Relaxed structures from a DFT study of these cases:
- a 2-atom Mo cluster on α-cristobalite SiO2(101) with 4.9 Cl per nm²
- a single Mo adatom on α-cristobalite SiO2(101) with 4.9 Cl per nm²
- a 3-atom Mo cluster on α-cristobalite SiO2(101) with 4.9 Cl per nm²
- a 4-atom Mo cluster on α-cristobalite SiO2(101) with 4.9 Cl per nm²
- a 5-atom Mo cluster on α-cristobalite SiO2(101) with 4.9 Cl per nm²
- a 6-atom Mo cluster on α-cristobalite SiO2(101) with 4.9 Cl per nm²

They can include metastable forms and reference structures, such as a clean host or a free molecule. Learned potentials proposed many of the starting structures, and made any amorphous part.

A slab (Cl8H8MoO56Si32, net moment 6 μB), relaxed in r2SCAN+rVV10 with the first 40 atoms held:
105
Lattice="12.8567 0 0 -2.0524 12.6918 0 0 0 27.2" pbc="T T F"
H 7.08 2.814 2
H 3.353 5.987 2
H -0.375 9.16 2
H 8.755 12.333 2
H 1.73 0.184 2.474
H 10.859 3.357 2.474
H 7.132 6.53 2.474
H 3.405 9.703 2.474
O 5.86 1.102 3.332
O 2.133 4.275 3.332
O 11.262 7.448 3.332
O 7.535 10.621 3.332
Si 6.589 2.542 3.355
Si 2.862 5.715 3.355
Si -0.866 8.888 3.355
Si 8.264 12.061 3.355
Si 2.254 0.294 3.843
O 9.267 0.518 3.774
Si 11.383 3.467 3.843
O 5.539 3.691 3.774
Si 7.656 6.64 3.843
O 1.812 6.864 3.774
Si 3.929 9.813 3.843
O 10.941 10.037 3.774
O 0 2.816 3.898
O 9.129 5.989 3.898
O 5.402 9.162 3.898
O 1.675 12.335 3.898
Si 5.232 0.017 4.345
O 2.383 1.84 4.29
Si 1.505 3.19 4.345
O 11.512 5.013 4.29
Si 10.634 6.363 4.345
O 7.785 8.186 4.29
Si 6.907 9.536 4.345
O 4.058 11.359 4.29
O 7.806 2.578 4.414
O 4.078 5.75 4.414
O 0.351 8.923 4.414
O 9.48 12.096 4.414
Si 9.103 1.719 4.843
Si 5.376 4.892 4.843
Si 1.649 8.065 4.843
Si 10.778 11.238 4.844
O 10.407 2.674 4.866
O 6.679 5.847 4.866
O 2.953 9.02 4.866
O -0.775 12.193 4.866
O 5.267 0.652 5.832
O 1.539 3.817 5.835
O 10.667 6.992 5.835
O 6.937 10.166 5.834
O 8.905 1.114 6.324
O 5.179 4.288 6.324
O 1.45 7.465 6.326
O 10.585 10.633 6.326
Si 4.771 0.393 7.345
Si 1.045 3.567 7.349
Si 6.444 9.914 7.348
O 0.309 2.132 7.401
O 9.44 5.303 7.396
Si 10.174 6.739 7.35
O 5.717 8.475 7.399
O 1.989 11.644 7.371
O 11.046 0.617 7.793
Si 9.572 1.278 7.787
O 3.728 1.545 7.781
O 7.32 3.791 7.795
Si 5.845 4.45 7.788
O 0.005 4.727 7.768
O 3.593 6.966 7.789
Si 2.119 7.625 7.79
O 9.135 7.897 7.779
O -0.133 10.141 7.805
Si -1.608 10.799 7.791
O 5.403 11.069 7.778
O 9.722 2.835 8.187
O 5.993 6.006 8.189
O 2.266 9.181 8.194
O -1.46 12.356 8.188
Si 12.528 0.978 8.324
Si 8.803 4.15 8.321
Si 5.075 7.323 8.322
Si 1.356 10.503 8.314
O 6.02 0.458 8.365
O 2.298 3.635 8.364
O 11.426 6.804 8.368
O 7.7 9.988 8.36
O 8.62 0.519 8.841
Si 3.574 2.766 8.832
O 4.896 3.687 8.841
Si -0.149 5.938 8.829
O 1.173 6.858 8.843
Si 8.974 9.117 8.827
O 10.295 10.04 8.844
Si 5.248 12.286 8.832
Cl 1.316 11.149 10.232
Cl 12.453 1.566 10.256
Cl 8.735 4.75 10.251
Cl 4.996 7.919 10.252
Cl 3.293 2.087 10.708
Cl -0.421 5.216 10.693
Cl 8.679 8.432 10.702
Cl 4.978 11.599 10.706
Mo -0.722 8.662 11.741

A slab (Cl8H8MoO56Si32, net moment 6 μB), relaxed in r2SCAN+rVV10 with the first 40 atoms held:
105
Lattice="12.8567 0 0 -2.0524 12.6918 0 0 0 27.2" pbc="T T F"
H 7.08 2.814 2
H 3.353 5.987 2
H -0.375 9.16 2
H 8.755 12.333 2
H 1.73 0.184 2.474
H 10.859 3.357 2.474
H 7.132 6.53 2.474
H 3.405 9.703 2.474
O 5.86 1.102 3.332
O 2.133 4.275 3.332
O 11.262 7.448 3.332
O 7.535 10.621 3.332
Si 6.589 2.542 3.355
Si 2.862 5.715 3.355
Si -0.866 8.888 3.355
Si 8.264 12.061 3.355
Si 2.254 0.294 3.843
O 9.267 0.518 3.774
Si 11.383 3.467 3.843
O 5.539 3.691 3.774
Si 7.656 6.64 3.843
O 1.812 6.864 3.774
Si 3.929 9.813 3.843
O 10.941 10.037 3.774
O 0 2.816 3.898
O 9.129 5.989 3.898
O 5.402 9.162 3.898
O 1.675 12.335 3.898
Si 5.232 0.017 4.345
O 2.383 1.84 4.29
Si 1.505 3.19 4.345
O 11.512 5.013 4.29
Si 10.634 6.363 4.345
O 7.785 8.186 4.29
Si 6.907 9.536 4.345
O 4.058 11.359 4.29
O 7.806 2.578 4.414
O 4.078 5.75 4.414
O 0.351 8.923 4.414
O 9.48 12.096 4.414
Si 9.103 1.718 4.843
Si 5.376 4.892 4.843
Si 1.649 8.065 4.843
Si 10.778 11.237 4.844
O 10.407 2.674 4.866
O 6.68 5.848 4.866
O 2.953 9.02 4.866
O -0.775 12.193 4.866
O 5.265 0.646 5.834
O 1.537 3.819 5.835
O 10.669 6.994 5.834
O 6.939 10.168 5.834
O 8.904 1.111 6.323
O 5.183 4.291 6.327
O 1.45 7.458 6.323
O 10.58 10.632 6.324
Si 4.773 0.391 7.35
Si 1.043 3.565 7.35
Si 10.177 6.739 7.349
Si 6.447 9.912 7.349
O 0.314 2.127 7.396
O 9.445 5.301 7.389
O 5.717 8.473 7.387
O 1.99 11.646 7.396
O 11.048 0.613 7.788
Si 9.574 1.273 7.785
O 3.728 1.545 7.777
O 7.323 3.795 7.804
Si 5.848 4.452 7.791
O 0.002 4.72 7.781
O 3.592 6.961 7.79
Si 2.117 7.621 7.786
O 9.133 7.892 7.778
O -0.134 10.134 7.791
Si -1.609 10.793 7.788
O 5.405 11.065 7.783
O 9.726 2.83 8.182
O 5.992 6.008 8.199
O 2.268 9.178 8.186
O -1.459 12.35 8.189
Si 12.53 0.973 8.32
Si 8.813 4.149 8.318
Si 5.074 7.327 8.316
Si 1.349 10.493 8.32
O 6.026 0.463 8.364
O 2.297 3.634 8.365
O 11.427 6.805 8.367
O 7.7 9.978 8.364
O 8.626 0.516 8.842
Si 3.573 2.763 8.829
O 4.896 3.684 8.839
Si -0.15 5.938 8.835
O 1.17 6.861 8.842
Si 8.978 9.11 8.833
O 10.299 10.032 8.843
Si 5.251 12.287 8.834
Cl 12.453 1.572 10.249
Cl 4.996 7.952 10.24
Cl 8.763 4.748 10.251
Cl 1.276 11.089 10.25
Cl 3.298 2.077 10.705
Cl -0.423 5.253 10.709
Cl 8.693 8.419 10.704
Cl 4.971 11.608 10.71
Mo 5.566 4.818 12.027

A slab (Cl8H8MoO56Si32, net moment 4 μB), relaxed in r2SCAN+rVV10 with the first 40 atoms held:
105
Lattice="12.8567 0 0 -2.0524 12.6918 0 0 0 27.2" pbc="T T F"
H 7.08 2.814 2
H 3.353 5.987 2
H -0.375 9.16 2
H 8.755 12.333 2
H 1.73 0.184 2.474
H 10.859 3.357 2.474
H 7.132 6.53 2.474
H 3.405 9.703 2.474
O 5.86 1.102 3.332
O 2.133 4.275 3.332
O 11.262 7.448 3.332
O 7.535 10.621 3.332
Si 6.589 2.542 3.355
Si 2.862 5.715 3.355
Si -0.866 8.888 3.355
Si 8.264 12.061 3.355
Si 2.254 0.294 3.843
O 9.267 0.518 3.774
Si 11.383 3.467 3.843
O 5.539 3.691 3.774
Si 7.656 6.64 3.843
O 1.812 6.864 3.774
Si 3.929 9.813 3.843
O 10.941 10.037 3.774
O 0 2.816 3.898
O 9.129 5.989 3.898
O 5.402 9.162 3.898
O 1.675 12.335 3.898
Si 5.232 0.017 4.345
O 2.383 1.84 4.29
Si 1.505 3.19 4.345
O 11.512 5.013 4.29
Si 10.634 6.363 4.345
O 7.785 8.186 4.29
Si 6.907 9.536 4.345
O 4.058 11.359 4.29
O 7.806 2.578 4.414
O 4.078 5.75 4.414
O 0.351 8.923 4.414
O 9.48 12.096 4.414
Si 5.374 4.891 4.847
Si 1.648 8.066 4.841
Si 10.777 11.238 4.844
Si 9.111 1.717 4.855
O 10.403 2.686 4.861
O 6.679 5.845 4.87
O 2.954 9.02 4.868
O -0.771 12.187 4.862
O 5.252 0.647 5.838
O 1.538 3.884 5.799
O 10.656 6.981 5.843
O 6.922 10.154 5.84
O 8.982 1.115 6.345
O 5.163 4.293 6.337
O 1.443 7.468 6.325
O 10.57 10.616 6.314
Si 4.745 0.39 7.345
O 0.266 2.145 7.262
Si 0.96 3.586 7.269
Si 10.118 6.771 7.349
O 9.326 5.367 7.411
O 5.679 8.504 7.441
Si 6.419 9.941 7.357
O 1.957 11.649 7.395
O -0.071 4.749 7.707
Si 9.616 1.316 7.834
O 3.679 1.545 7.761
Si 5.8 4.458 7.816
O 3.558 6.975 7.831
Si 2.084 7.632 7.798
O 9.127 7.977 7.75
O -0.169 10.126 7.808
Si -1.626 10.843 7.774
O 5.386 11.117 7.756
O 7.262 3.787 7.866
O 11.085 0.683 7.97
O -1.419 12.397 8.099
O 9.704 2.897 8.173
O 5.941 6.012 8.223
O 2.23 9.185 8.216
O 2.22 3.688 8.296
Si 8.758 4.181 8.346
Si 1.309 10.502 8.323
O 5.976 0.482 8.381
Si 12.626 1.068 8.427
O 11.355 6.803 8.397
Si 5.041 7.344 8.355
O 7.662 10.024 8.381
Si 3.479 2.805 8.73
O 8.583 0.585 8.838
Si -0.204 5.939 8.79
O 1.114 6.862 8.832
Si 8.963 9.179 8.825
O 10.266 10.122 8.849
Si 5.236 12.33 8.82
O 4.81 3.691 8.857
Cl 8.714 4.776 10.278
Cl 4.971 7.925 10.291
Cl 1.247 11.13 10.252
Cl 2.959 2.104 10.629
Mo 0.298 1.892 10.743
Cl -0.434 5.159 10.654
Cl 8.7 8.449 10.688
Cl 4.967 11.615 10.689
Cl 10.983 1.739 11.47

A slab (Cl8H8MoO56Si32, net moment 6 μB), relaxed in PBEsol with the first 40 atoms held:
105
Lattice="12.8567 0 0 -2.0524 12.6918 0 0 0 27.2" pbc="T T F"
H 7.08 2.814 2
H 3.353 5.987 2
H -0.375 9.16 2
H 8.755 12.333 2
H 1.73 0.184 2.474
H 10.859 3.357 2.474
H 7.132 6.53 2.474
H 3.405 9.703 2.474
O 5.86 1.102 3.332
O 2.133 4.275 3.332
O 11.262 7.448 3.332
O 7.535 10.621 3.332
Si 6.589 2.542 3.355
Si 2.862 5.715 3.355
Si -0.866 8.888 3.355
Si 8.264 12.061 3.355
Si 2.254 0.294 3.843
O 9.267 0.518 3.774
Si 11.383 3.467 3.843
O 5.539 3.691 3.774
Si 7.656 6.64 3.843
O 1.812 6.864 3.774
Si 3.929 9.813 3.843
O 10.941 10.037 3.774
O 0 2.816 3.898
O 9.129 5.989 3.898
O 5.402 9.162 3.898
O 1.675 12.335 3.898
Si 5.232 0.017 4.345
O 2.383 1.84 4.29
Si 1.505 3.19 4.345
O 11.512 5.013 4.29
Si 10.634 6.363 4.345
O 7.785 8.186 4.29
Si 6.907 9.536 4.345
O 4.058 11.359 4.29
O 7.806 2.578 4.414
O 4.078 5.75 4.414
O 0.351 8.923 4.414
O 9.48 12.096 4.414
Si 9.107 1.718 4.856
O 10.414 2.676 4.883
Si 5.379 4.891 4.856
O 6.686 5.849 4.882
Si 1.652 8.064 4.856
O 2.959 9.022 4.883
Si 10.781 11.237 4.856
O -0.768 12.195 4.882
O 5.265 0.644 5.845
O 1.538 3.808 5.848
O 10.665 6.983 5.848
O 6.935 10.158 5.847
O 8.907 1.119 6.347
O 5.181 4.292 6.348
O 1.452 7.469 6.35
O 10.587 10.637 6.349
Si 4.77 0.39 7.367
O 0.305 2.127 7.438
Si 1.044 3.563 7.371
O 9.435 5.298 7.433
Si 10.174 6.735 7.372
O 5.713 8.47 7.436
Si 6.443 9.911 7.371
O 1.985 11.639 7.408
O 11.045 0.602 7.837
Si 9.572 1.279 7.821
O 3.72 1.546 7.798
O 7.319 3.776 7.838
Si 5.845 4.45 7.822
O -0.003 4.728 7.786
O 3.593 6.951 7.833
Si 2.119 7.626 7.824
O 9.127 7.898 7.797
O -0.133 10.126 7.849
Si -1.608 10.8 7.825
O 5.395 11.07 7.796
O 9.735 2.835 8.24
O 6.006 6.007 8.243
O 2.28 9.182 8.247
O -1.447 12.356 8.241
O 6.019 0.469 8.398
Si 12.527 0.977 8.38
O 2.297 3.646 8.397
Si 8.802 4.149 8.377
O 11.425 6.815 8.4
Si 5.074 7.322 8.378
O 7.699 9.999 8.392
Si 1.355 10.502 8.37
O 8.621 0.52 8.886
Si 3.571 2.762 8.866
O 4.897 3.688 8.886
Si -0.152 5.934 8.863
O 1.174 6.859 8.888
Si 8.971 9.113 8.861
O 10.296 10.041 8.889
Si 5.245 12.282 8.866
Cl 12.455 1.561 10.315
Cl 8.737 4.746 10.31
Cl 4.998 7.915 10.311
Cl 1.318 11.145 10.291
Cl 3.285 2.084 10.746
Cl -0.429 5.213 10.731
Cl 8.67 8.43 10.74
Cl 4.969 11.596 10.744
Mo -0.725 8.659 11.79

A slab (Cl8H8MoO56Si32, net moment 6 μB), relaxed in rev-vdW-DF2 with the first 40 atoms held:
105
Lattice="12.8567 0 0 -2.0524 12.6918 0 0 0 27.2" pbc="T T F"
H 7.08 2.814 2
H 3.353 5.987 2
H -0.375 9.16 2
H 8.755 12.333 2
H 1.73 0.184 2.474
H 10.859 3.357 2.474
H 7.132 6.53 2.474
H 3.405 9.703 2.474
O 5.86 1.102 3.332
O 2.133 4.275 3.332
O 11.262 7.448 3.332
O 7.535 10.621 3.332
Si 6.589 2.542 3.355
Si 2.862 5.715 3.355
Si -0.866 8.888 3.355
Si 8.264 12.061 3.355
Si 2.254 0.294 3.843
O 9.267 0.518 3.774
Si 11.383 3.467 3.843
O 5.539 3.691 3.774
Si 7.656 6.64 3.843
O 1.812 6.864 3.774
Si 3.929 9.813 3.843
O 10.941 10.037 3.774
O 0 2.816 3.898
O 9.129 5.989 3.898
O 5.402 9.162 3.898
O 1.675 12.335 3.898
Si 5.232 0.017 4.345
O 2.383 1.84 4.29
Si 1.505 3.19 4.345
O 11.512 5.013 4.29
Si 10.634 6.363 4.345
O 7.785 8.186 4.29
Si 6.907 9.536 4.345
O 4.058 11.359 4.29
O 7.806 2.578 4.414
O 4.078 5.75 4.414
O 0.351 8.923 4.414
O 9.48 12.096 4.414
Si 9.104 1.715 4.861
O 10.415 2.675 4.893
Si 5.377 4.888 4.862
O 6.688 5.848 4.892
Si 1.65 8.061 4.862
O 2.961 9.021 4.892
Si 10.779 11.234 4.862
O -0.767 12.194 4.892
O 5.265 0.658 5.844
O 1.538 3.823 5.847
O 10.665 6.998 5.847
O 6.935 10.172 5.846
O 8.895 1.1 6.348
O 5.168 4.273 6.349
O 1.439 7.45 6.351
O 10.575 10.618 6.35
Si 4.757 0.399 7.364
O 0.3 2.125 7.424
Si 1.031 3.573 7.368
O 9.43 5.296 7.418
Si 10.16 6.745 7.369
O 5.708 8.468 7.422
Si 6.43 9.92 7.368
O 1.98 11.637 7.394
O 11.049 0.572 7.82
Si 9.576 1.26 7.818
O 3.694 1.55 7.795
O 7.324 3.746 7.821
Si 5.85 4.431 7.819
O -0.029 4.732 7.782
O 3.597 6.921 7.816
Si 2.123 7.607 7.821
O 9.102 7.902 7.793
O -0.129 10.095 7.832
Si -1.603 10.781 7.822
O 5.369 11.074 7.792
O 9.756 2.824 8.22
O 6.027 5.996 8.223
O 2.301 9.171 8.228
O -1.426 12.345 8.221
O 6.002 0.483 8.406
Si 12.534 0.961 8.361
O 2.28 3.66 8.405
Si 8.809 4.133 8.359
O 11.408 6.829 8.409
Si 5.081 7.305 8.36
O 7.682 10.012 8.401
Si 1.361 10.486 8.352
O 8.617 0.515 8.891
Si 3.555 2.767 8.871
O 4.893 3.683 8.892
Si -0.168 5.94 8.868
O 1.171 6.854 8.893
Si 8.955 9.119 8.866
O 10.293 10.036 8.895
Si 5.229 12.288 8.871
Cl 12.446 1.543 10.307
Cl 8.728 4.728 10.301
Cl 4.989 7.896 10.303
Cl 1.309 11.127 10.283
Cl -0.447 5.205 10.74
Cl 8.653 8.422 10.748
Cl 3.267 2.077 10.754
Cl 4.951 11.588 10.752
Mo -0.739 8.646 11.79

A slab (Cl8H8Mo2O56Si32), relaxed in r2SCAN+rVV10 with the first 40 atoms held:
106
Lattice="12.8567 0 0 -2.0524 12.6918 0 0 0 27.2" pbc="T T F"
H 7.08 2.814 2
H 3.353 5.987 2
H -0.375 9.16 2
H 8.755 12.333 2
H 1.73 0.184 2.474
H 10.859 3.357 2.474
H 7.132 6.53 2.474
H 3.405 9.703 2.474
O 5.86 1.102 3.332
O 2.133 4.275 3.332
O 11.262 7.448 3.332
O 7.535 10.621 3.332
Si 6.589 2.542 3.355
Si 2.862 5.715 3.355
Si -0.866 8.888 3.355
Si 8.264 12.061 3.355
Si 2.254 0.294 3.843
O 9.267 0.518 3.774
Si 11.383 3.467 3.843
O 5.539 3.691 3.774
Si 7.656 6.64 3.843
O 1.812 6.864 3.774
Si 3.929 9.813 3.843
O 10.941 10.037 3.774
O 0 2.816 3.898
O 9.129 5.989 3.898
O 5.402 9.162 3.898
O 1.675 12.335 3.898
Si 5.232 0.017 4.345
O 2.383 1.84 4.29
Si 1.505 3.19 4.345
O 11.512 5.013 4.29
Si 10.634 6.363 4.345
O 7.785 8.186 4.29
Si 6.907 9.536 4.345
O 4.058 11.359 4.29
O 7.806 2.578 4.414
O 4.078 5.75 4.414
O 0.351 8.923 4.414
O 9.48 12.096 4.414
Si 9.103 1.719 4.843
Si 5.376 4.892 4.843
Si 1.649 8.064 4.843
Si 10.778 11.238 4.843
O 10.407 2.674 4.866
O 6.679 5.848 4.865
O 2.952 9.02 4.865
O -0.775 12.193 4.865
O 5.266 0.646 5.835
O 1.539 3.821 5.833
O 10.663 6.992 5.835
O 6.942 10.166 5.833
O 8.906 1.115 6.325
O 5.179 4.287 6.324
O 1.452 7.46 6.324
O 10.582 10.634 6.324
Si 4.769 0.394 7.349
Si 1.046 3.568 7.349
Si 6.445 9.907 7.344
O 0.317 2.13 7.393
O 9.445 5.299 7.398
Si 10.175 6.737 7.352
O 5.714 8.471 7.389
O 1.987 11.648 7.396
O 11.051 0.618 7.791
Si 9.578 1.278 7.786
O 3.731 1.55 7.779
O 7.321 3.789 7.794
Si 5.847 4.448 7.788
O 0.006 4.724 7.778
O 3.592 6.962 7.797
Si 2.119 7.623 7.788
O 9.132 7.889 7.789
O -0.133 10.136 7.796
Si -1.606 10.798 7.787
O 5.403 11.063 7.772
O 9.721 2.832 8.193
O 5.995 6.005 8.188
O 2.269 9.18 8.187
O -1.457 12.354 8.187
Si 12.535 0.979 8.321
Si 8.803 4.149 8.325
Si 5.077 7.321 8.32
Si 1.35 10.495 8.323
O 6.023 0.459 8.367
O 2.3 3.637 8.364
O 11.429 6.809 8.365
O 7.695 9.977 8.364
O 8.628 0.51 8.839
Si 3.576 2.768 8.834
O 4.898 3.689 8.843
Si -0.15 5.94 8.834
O 1.169 6.865 8.844
Si 8.979 9.116 8.83
O 10.299 10.037 8.84
Si 5.252 12.285 8.817
Cl 12.457 1.575 10.249
Cl 5.016 7.929 10.246
Cl 8.729 4.75 10.252
Cl 1.285 11.094 10.251
Cl 3.295 2.08 10.705
Cl -0.431 5.252 10.704
Cl 8.694 8.45 10.716
Cl 4.995 11.592 10.701
Mo 8.025 11.695 11.796
Mo 8.105 12.19 13.743

A slab (Cl8H8Mo2O56Si32), relaxed in r2SCAN+rVV10 with the first 40 atoms held:
106
Lattice="12.8567 0 0 -2.0524 12.6918 0 0 0 27.2" pbc="T T F"
H 7.08 2.814 2
H 3.353 5.987 2
H -0.375 9.16 2
H 8.755 12.333 2
H 1.73 0.184 2.474
H 10.859 3.357 2.474
H 7.132 6.53 2.474
H 3.405 9.703 2.474
O 5.86 1.102 3.332
O 2.133 4.275 3.332
O 11.262 7.448 3.332
O 7.535 10.621 3.332
Si 6.589 2.542 3.355
Si 2.862 5.715 3.355
Si -0.866 8.888 3.355
Si 8.264 12.061 3.355
Si 2.254 0.294 3.843
O 9.267 0.518 3.774
Si 11.383 3.467 3.843
O 5.539 3.691 3.774
Si 7.656 6.64 3.843
O 1.812 6.864 3.774
Si 3.929 9.813 3.843
O 10.941 10.037 3.774
O 0 2.816 3.898
O 9.129 5.989 3.898
O 5.402 9.162 3.898
O 1.675 12.335 3.898
Si 5.232 0.017 4.345
O 2.383 1.84 4.29
Si 1.505 3.19 4.345
O 11.512 5.013 4.29
Si 10.634 6.363 4.345
O 7.785 8.186 4.29
Si 6.907 9.536 4.345
O 4.058 11.359 4.29
O 7.806 2.578 4.414
O 4.078 5.75 4.414
O 0.351 8.923 4.414
O 9.48 12.096 4.414
Si 9.103 1.718 4.843
Si 5.376 4.892 4.844
Si 1.649 8.065 4.844
Si 10.778 11.237 4.844
O 10.407 2.674 4.867
O 6.68 5.846 4.867
O 2.952 9.02 4.867
O -0.775 12.193 4.867
O 5.27 0.647 5.833
O 1.537 3.821 5.834
O 10.673 6.996 5.833
O 6.938 10.171 5.834
O 8.902 1.106 6.32
O 5.178 4.294 6.331
O 1.45 7.456 6.324
O 10.579 10.631 6.325
Si 4.775 0.389 7.346
Si 1.04 3.568 7.348
Si 10.179 6.744 7.348
Si 6.445 9.91 7.349
O 0.316 2.128 7.399
O 9.449 5.304 7.388
O 5.719 8.467 7.378
O 1.986 11.647 7.393
O 11.05 0.608 7.785
Si 9.576 1.27 7.781
O 3.728 1.548 7.759
O 7.324 3.795 7.801
Si 5.852 4.458 7.791
O 0.004 4.724 7.783
O 3.593 6.958 7.794
Si 2.119 7.621 7.787
O 9.135 7.898 7.772
O -0.135 10.131 7.792
Si -1.61 10.793 7.789
O 5.402 11.062 7.79
O 9.731 2.829 8.172
O 5.987 6.009 8.213
O 2.27 9.179 8.184
O -1.455 12.351 8.188
Si 12.531 0.972 8.32
Si 8.818 4.147 8.311
Si 5.073 7.333 8.323
Si 1.35 10.492 8.319
O 6.023 0.465 8.367
O 2.3 3.64 8.361
O 11.428 6.813 8.368
O 7.697 9.979 8.365
O 8.627 0.516 8.84
Si 3.571 2.76 8.813
O 4.905 3.674 8.846
Si -0.152 5.943 8.838
O 1.171 6.863 8.844
Si 8.976 9.11 8.834
O 10.296 10.035 8.844
Si 5.25 12.288 8.837
Cl 12.453 1.569 10.249
Cl 8.76 4.729 10.248
Cl 4.99 7.99 10.232
Cl 1.276 11.092 10.248
Cl 3.305 2.055 10.69
Cl -0.424 5.255 10.71
Cl 8.694 8.408 10.7
Cl 4.971 11.627 10.719
Mo 5.85 3.791 11.727
Mo 5.339 5.325 12.917

A slab (Cl8H8Mo2O56Si32), relaxed in r2SCAN+rVV10 with the first 40 atoms held:
106
Lattice="12.8567 0 0 -2.0524 12.6918 0 0 0 27.2" pbc="T T F"
H 7.08 2.814 2
H 3.353 5.987 2
H -0.375 9.16 2
H 8.755 12.333 2
H 1.73 0.184 2.474
H 10.859 3.357 2.474
H 7.132 6.53 2.474
H 3.405 9.703 2.474
O 5.86 1.102 3.332
O 2.133 4.275 3.332
O 11.262 7.448 3.332
O 7.535 10.621 3.332
Si 6.589 2.542 3.355
Si 2.862 5.715 3.355
Si -0.866 8.888 3.355
Si 8.264 12.061 3.355
Si 2.254 0.294 3.843
O 9.267 0.518 3.774
Si 11.383 3.467 3.843
O 5.539 3.691 3.774
Si 7.656 6.64 3.843
O 1.812 6.864 3.774
Si 3.929 9.813 3.843
O 10.941 10.037 3.774
O 0 2.816 3.898
O 9.129 5.989 3.898
O 5.402 9.162 3.898
O 1.675 12.335 3.898
Si 5.232 0.017 4.345
O 2.383 1.84 4.29
Si 1.505 3.19 4.345
O 11.512 5.013 4.29
Si 10.634 6.363 4.345
O 7.785 8.186 4.29
Si 6.907 9.536 4.345
O 4.058 11.359 4.29
O 7.806 2.578 4.414
O 4.078 5.75 4.414
O 0.351 8.923 4.414
O 9.48 12.096 4.414
Si 9.103 1.718 4.844
Si 5.376 4.891 4.843
Si 1.649 8.065 4.841
Si 10.778 11.238 4.843
O 10.407 2.674 4.865
O 6.679 5.848 4.865
O 2.952 9.021 4.866
O -0.774 12.192 4.865
O 5.266 0.647 5.833
O 1.536 3.818 5.835
O 10.666 6.992 5.835
O 6.942 10.166 5.834
O 8.906 1.115 6.325
O 5.178 4.287 6.324
O 1.454 7.46 6.322
O 10.579 10.635 6.324
Si 4.774 0.403 7.349
Si 6.447 9.918 7.348
O 0.314 2.133 7.402
Si 1.045 3.57 7.352
O 9.442 5.303 7.396
Si 10.172 6.741 7.35
O 5.708 8.482 7.393
O 1.982 11.66 7.398
O 11.047 0.618 7.795
Si 9.573 1.277 7.79
O 3.735 1.561 7.775
O 7.321 3.79 7.791
Si 5.848 4.45 7.786
O 0.007 4.728 7.78
O 3.592 6.967 7.806
Si 2.118 7.625 7.785
O 9.132 7.897 7.778
O -0.139 10.138 7.792
Si -1.615 10.799 7.788
O 5.406 11.073 7.772
O 9.723 2.834 8.188
O 6 6.01 8.178
O 2.269 9.186 8.18
O -1.46 12.354 8.188
Si 12.53 0.979 8.324
Si 8.804 4.15 8.322
Si 5.082 7.323 8.315
Si 1.345 10.5 8.308
O 6.025 0.465 8.366
O 2.299 3.642 8.366
O 11.425 6.81 8.367
O 7.696 9.979 8.368
O 8.623 0.518 8.845
Si 3.577 2.775 8.834
O 4.897 3.699 8.845
Si -0.155 5.943 8.837
O 1.164 6.875 8.843
Si 8.976 9.113 8.835
O 10.295 10.038 8.842
Si 5.25 12.287 8.833
Cl 8.731 4.749 10.249
Cl 12.458 1.573 10.254
Cl 5.028 7.916 10.257
Cl 1.283 11.077 10.254
Cl 3.299 2.077 10.701
Cl -0.42 5.265 10.712
Cl 8.701 8.424 10.706
Cl 4.957 11.582 10.697
Mo 2.256 8.434 11.791
Mo 2.407 8.516 13.794

A slab (Cl8H8Mo2O56Si32), relaxed in r2SCAN+rVV10 with the first 40 atoms held:
106
Lattice="12.8567 0 0 -2.0524 12.6918 0 0 0 27.2" pbc="T T F"
H 7.08 2.814 2
H 3.353 5.987 2
H -0.375 9.16 2
H 8.755 12.333 2
H 1.73 0.184 2.474
H 10.859 3.357 2.474
H 7.132 6.53 2.474
H 3.405 9.703 2.474
O 5.86 1.102 3.332
O 2.133 4.275 3.332
O 11.262 7.448 3.332
O 7.535 10.621 3.332
Si 6.589 2.542 3.355
Si 2.862 5.715 3.355
Si -0.866 8.888 3.355
Si 8.264 12.061 3.355
Si 2.254 0.294 3.843
O 9.267 0.518 3.774
Si 11.383 3.467 3.843
O 5.539 3.691 3.774
Si 7.656 6.64 3.843
O 1.812 6.864 3.774
Si 3.929 9.813 3.843
O 10.941 10.037 3.774
O 0 2.816 3.898
O 9.129 5.989 3.898
O 5.402 9.162 3.898
O 1.675 12.335 3.898
Si 5.232 0.017 4.345
O 2.383 1.84 4.29
Si 1.505 3.19 4.345
O 11.512 5.013 4.29
Si 10.634 6.363 4.345
O 7.785 8.186 4.29
Si 6.907 9.536 4.345
O 4.058 11.359 4.29
O 7.806 2.578 4.414
O 4.078 5.75 4.414
O 0.351 8.923 4.414
O 9.48 12.096 4.414
Si 9.103 1.719 4.842
Si 5.375 4.892 4.842
Si 1.649 8.065 4.843
Si 10.778 11.238 4.844
O 10.407 2.675 4.866
O 6.68 5.846 4.866
O 2.952 9.021 4.865
O -0.775 12.193 4.865
O 5.268 0.648 5.833
O 1.538 3.82 5.834
O 10.668 6.993 5.833
O 6.938 10.165 5.835
O 8.906 1.115 6.324
O 5.176 4.288 6.324
O 1.454 7.461 6.325
O 10.583 10.634 6.325
Si 4.776 0.393 7.348
O 0.324 2.131 7.404
Si 1.05 3.57 7.351
O 9.451 5.306 7.402
Si 10.181 6.745 7.35
O 5.723 8.474 7.403
Si 6.452 9.913 7.352
O 1.995 11.647 7.396
O 11.055 0.62 7.785
Si 9.58 1.276 7.784
O 3.735 1.549 7.776
O 7.326 3.793 7.779
Si 5.85 4.451 7.783
O 0.009 4.724 7.782
O 3.599 6.965 7.791
Si 2.124 7.623 7.788
O 9.138 7.898 7.778
O -0.129 10.138 7.793
Si -1.604 10.797 7.788
O 5.409 11.066 7.785
O 9.726 2.834 8.184
O 5.999 6.005 8.19
O 2.272 9.18 8.188
O -1.455 12.353 8.19
Si 12.536 0.977 8.323
Si 8.808 4.148 8.313
Si 5.081 7.322 8.325
Si 1.354 10.496 8.322
O 6.031 0.465 8.362
O 2.308 3.643 8.361
O 11.436 6.815 8.362
O 7.707 9.986 8.364
O 8.633 0.516 8.841
Si 3.581 2.769 8.826
O 4.911 3.683 8.843
Si -0.146 5.944 8.834
O 1.177 6.863 8.845
Si 8.983 9.116 8.833
O 10.305 10.037 8.844
Si 5.257 12.289 8.832
Cl 1.286 11.098 10.25
Cl 12.453 1.571 10.253
Cl 8.715 4.732 10.253
Cl 5.005 7.916 10.254
Cl 3.311 2.082 10.702
Cl -0.435 5.257 10.704
Cl 8.701 8.423 10.702
Cl 4.975 11.62 10.713
Mo 6.734 2.508 11.74
Mo 6.655 2.851 13.719
